Relaxed structures: TiMo5Al2

One point defect at a time was put into TiMo5Al2: Ti-on-Al antisite; Ti vacancy; Al-on-Ti antisite. The perfect cell has 32 atoms. Its lattice was held, and the atoms relaxed.

A neutral Ti-on-Al antisite in TiMo5Al2 (P-4m2), 32-atom cell, relaxed in r2SCAN:
{"group": "Imm2", "cell": {"a": 9.949, "b": 9.949, "c": 9.861}, "sites": [["Al", "2a", 0, 0, 0.8747], ["Al", "2b", 0, 0.5, 0.3774], ["Al", "2b", 0, 0.5, 0.8768], ["Al", "8e", 0.2498, 0.2498, 0.124], ["Mo", "4c", 0.1243, 0, 0.1239], ["Mo", "4c", 0.125, 0, 0.6264], ["Mo", "4c", 0.1252, 0.5, 0.6277], ["Mo", "4c", 0.1253, 0.5, 0.1261], ["Mo", "4d", 0, 0.2498, 0.7498], ["Mo", "4d", 0, 0.2527, 0.2513], ["Mo", "8e", 0.2493, 0.3752, 0.8738], ["Mo", "8e", 0.2498, 0.3746, 0.3733], ["Ti", "2a", 0, 0, 0.3757], ["Ti", "4d", 0, 0.2489, 0.9995], ["Ti", "4d", 0, 0.2516, 0.5009]]}

A neutral Ti-on-Al antisite in TiMo5Al2 (P-4m2), 32-atom cell, relaxed in PBEsol:
{"group": "Imm2", "cell": {"a": 9.895, "b": 9.895, "c": 9.799}, "sites": [["Al", "2a", 0, 0, 0.875], ["Al", "2b", 0, 0.5, 0.377], ["Al", "2b", 0, 0.5, 0.8765], ["Al", "8e", 0.2499, 0.2498, 0.1239], ["Mo", "4c", 0.1245, 0, 0.1245], ["Mo", "4c", 0.125, 0, 0.6262], ["Mo", "4c", 0.1252, 0.5, 0.6275], ["Mo", "4c", 0.1253, 0.5, 0.126], ["Mo", "4d", 0, 0.2495, 0.7498], ["Mo", "4d", 0, 0.252, 0.2512], ["Mo", "8e", 0.2495, 0.3752, 0.8738], ["Mo", "8e", 0.2498, 0.3747, 0.3733], ["Ti", "2a", 0, 0, 0.3759], ["Ti", "4d", 0, 0.2491, 0.9996], ["Ti", "4d", 0, 0.2514, 0.5007]]}

A neutral Ti vacancy in TiMo5Al2 (P-4m2), 32-atom cell, relaxed in r2SCAN:
{"group": "I-4m2", "cell": {"a": 9.949, "c": 9.861}, "sites": [["Al", "8i", 0, 0.2481, 0.122], ["Al", "8i", 0, 0.2486, 0.6226], ["Mo", "2c", 0, 0.5, 0.25], ["Mo", "2d", 0, 0.5, 0.75], ["Mo", "4e", 0, 0, 0.2415], ["Mo", "16j", 0.124, 0.2524, 0.8713], ["Mo", "16j", 0.1251, 0.2505, 0.3732], ["Ti", "2b", 0, 0, 0.5], ["Ti", "4f", 0, 0.5, 0.0012]]}

A neutral Ti vacancy in TiMo5Al2 (P-4m2), 32-atom cell, relaxed in PBEsol:
{"group": "I-4m2", "cell": {"a": 9.895, "c": 9.799}, "sites": [["Al", "8i", 0, 0.2472, 0.1214], ["Al", "8i", 0, 0.2487, 0.6224], ["Mo", "2c", 0, 0.5, 0.25], ["Mo", "2d", 0, 0.5, 0.75], ["Mo", "4e", 0, 0, 0.2428], ["Mo", "16j", 0.1241, 0.2527, 0.8712], ["Mo", "16j", 0.1251, 0.2506, 0.3729], ["Ti", "2b", 0, 0, 0.5], ["Ti", "4f", 0, 0.5, 0.0016]]}

A neutral Al-on-Ti antisite in TiMo5Al2 (P-4m2), 32-atom cell, relaxed in r2SCAN:
{"group": "I-4m2", "cell": {"a": 9.949, "c": 9.861}, "sites": [["Al", "2a", 0, 0, 0], ["Al", "8i", 0, 0.2501, 0.1244], ["Al", "8i", 0, 0.2514, 0.6231], ["Mo", "2c", 0, 0.5, 0.25], ["Mo", "2d", 0, 0.5, 0.75], ["Mo", "4e", 0, 0, 0.2561], ["Mo", "16j", 0.1248, 0.2493, 0.8733], ["Mo", "16j", 0.1249, 0.25, 0.3728], ["Ti", "2b", 0, 0, 0.5], ["Ti", "4f", 0, 0.5, 0.0014]]}

A neutral Al-on-Ti antisite in TiMo5Al2 (P-4m2), 32-atom cell, relaxed in PBEsol:
{"group": "I-4m2", "cell": {"a": 9.895, "c": 9.799}, "sites": [["Al", "2a", 0, 0, 0], ["Al", "8i", 0, 0.2503, 0.1246], ["Al", "8i", 0, 0.2514, 0.6231], ["Mo", "2c", 0, 0.5, 0.25], ["Mo", "2d", 0, 0.5, 0.75], ["Mo", "4e", 0, 0, 0.2567], ["Mo", "16j", 0.1249, 0.2493, 0.8733], ["Mo", "16j", 0.125, 0.2502, 0.3729], ["Ti", "2b", 0, 0, 0.5], ["Ti", "4f", 0, 0.5, 0.0013]]}
